Relaxed crystal structures

MnCrO4 (Cmmm), relaxed in r2SCAN+U:
{"group": "Cmmm", "cell": {"a": 6.238, "b": 6.259, "c": 2.894}, "sites": [["Cr", "2a", 0, 0, 0], ["Mn", "2c", 0.5, 0, 0.5], ["O", "4h", 0.1959, 0, 0.5], ["O", "4i", 0, 0.3057, 0]]}

Gd2Cr2O7 (I41/a), relaxed in r2SCAN+U:
{"group": "I4_1/a", "origin": 2, "cell": {"a": 7.098, "c": 10.021}, "sites": [["Gd", "8c", 0, 0, 0], ["Cr", "8d", 0, 0, 0.5], ["O", "4a", 0, 0.25, 0.125], ["O", "8e", 0, 0.25, 0.4237], ["O", "16f", 0.2006, 0.0492, 0.6198]]}

MnCrNbO6 (P42nm), relaxed in r2SCAN+U:
{"group": "P4_2nm", "cell": {"a": 4.575, "c": 8.883}, "sites": [["Nb", "2a", 0, 0, 0], ["Cr", "2a", 0, 0, 0.3311], ["Mn", "2a", 0, 0, 0.6636], ["O", "4c", 0.3097, 0.3097, 0.0016], ["O", "4c", 0.3071, 0.3071, 0.3255], ["O", "4c", 0.2957, 0.2957, 0.661]]}

Gd2MnCrO6 (P21/c), relaxed in r2SCAN+U:
{"group": "P2_1/n", "cell": {"a": 5.377, "b": 5.689, "c": 7.45, "beta": 90.58}, "sites": [["Gd", "4e", 0.9834, 0.0672, 0.2504], ["Cr", "2b", 0.5, 0, 0], ["Mn", "2c", 0, 0.5, 0], ["O", "4e", 0.1007, 0.4672, 0.2444], ["O", "4e", 0.6911, 0.2996, 0.0498], ["O", "4e", 0.2007, 0.1893, 0.9476]]}

Gd2FeCrO6 (P21/c), relaxed in r2SCAN+U:
{"group": "P2_1/n", "cell": {"a": 5.33, "b": 5.581, "c": 7.645, "beta": 90.08}, "sites": [["Gd", "4e", 0.9838, 0.0627, 0.2498], ["Cr", "2b", 0.5, 0, 0], ["Fe", "2c", 0, 0.5, 0], ["O", "4e", 0.1014, 0.4673, 0.2521], ["O", "4e", 0.6942, 0.2978, 0.053], ["O", "4e", 0.1993, 0.1979, 0.9477]]}

Gd2CrTiO6 (P21/c), relaxed in r2SCAN+U:
{"group": "P2_1/n", "cell": {"a": 5.343, "b": 5.698, "c": 7.599, "beta": 89.27}, "sites": [["Gd", "4e", 0.9797, 0.0668, 0.2499], ["Cr", "2b", 0.5, 0, 0], ["Ti", "2c", 0, 0.5, 0], ["O", "4e", 0.1056, 0.4649, 0.2495], ["O", "4e", 0.6876, 0.2985, 0.0523], ["O", "4e", 0.1974, 0.1907, 0.9474]]}

Gd4NiCr2TiO12 (P-1), relaxed in PBEsol:
{"group": "P-1", "cell": {"a": 5.248, "b": 5.566, "c": 7.556, "alpha": 89.27, "beta": 89.81, "gamma": 90.24}, "sites": [["Gd", "2i", 0.9848, 0.0763, 0.2378], ["Gd", "2i", 0.522, 0.5642, 0.2386], ["Cr", "1d", 0.5, 0, 0], ["Cr", "1g", 0, 0.5, 0.5], ["Ni", "1c", 0, 0.5, 0], ["Ti", "1f", 0.5, 0, 0.5], ["O", "2i", 0.1072, 0.4711, 0.2568], ["O", "2i", 0.4061, 0.9725, 0.2524], ["O", "2i", 0.6826, 0.2961, 0.0498], ["O", "2i", 0.1962, 0.1878, 0.9508], ["O", "2i", 0.7991, 0.7994, 0.448], ["O", "2i", 0.2998, 0.7064, 0.5539]]}

Gd4MgMnCr2O12 (P-1), relaxed in PBEsol:
{"group": "P-1", "cell": {"a": 5.253, "b": 5.5, "c": 7.524, "alpha": 89.98, "beta": 89.94, "gamma": 90.23}, "sites": [["Gd", "2i", 0.9825, 0.0657, 0.2425], ["Gd", "2i", 0.5136, 0.5609, 0.2433], ["Cr", "1d", 0.5, 0, 0], ["Cr", "1g", 0, 0.5, 0.5], ["Mg", "1c", 0, 0.5, 0], ["Mn", "1f", 0.5, 0, 0.5], ["O", "2i", 0.0968, 0.4715, 0.2567], ["O", "2i", 0.4078, 0.9752, 0.2561], ["O", "2i", 0.6869, 0.2968, 0.0478], ["O", "2i", 0.2, 0.1907, 0.9534], ["O", "2i", 0.792, 0.7978, 0.449], ["O", "2i", 0.3012, 0.7119, 0.5501]]}

Gd4MgMnCr2O12 (P-1), relaxed in r2SCAN+U:
{"group": "P-1", "cell": {"a": 5.309, "b": 5.531, "c": 7.604, "alpha": 90.02, "beta": 89.85, "gamma": 90.22}, "sites": [["Gd", "2i", 0.9821, 0.0642, 0.2403], ["Gd", "2i", 0.5116, 0.5575, 0.2409], ["Cr", "1d", 0.5, 0, 0], ["Cr", "1g", 0, 0.5, 0.5], ["Mg", "1c", 0, 0.5, 0], ["Mn", "1f", 0.5, 0, 0.5], ["O", "2i", 0.0964, 0.4704, 0.2565], ["O", "2i", 0.4041, 0.9724, 0.2592], ["O", "2i", 0.689, 0.2978, 0.0467], ["O", "2i", 0.1999, 0.1917, 0.9535], ["O", "2i", 0.7877, 0.7998, 0.4466], ["O", "2i", 0.3032, 0.7146, 0.5532]]}
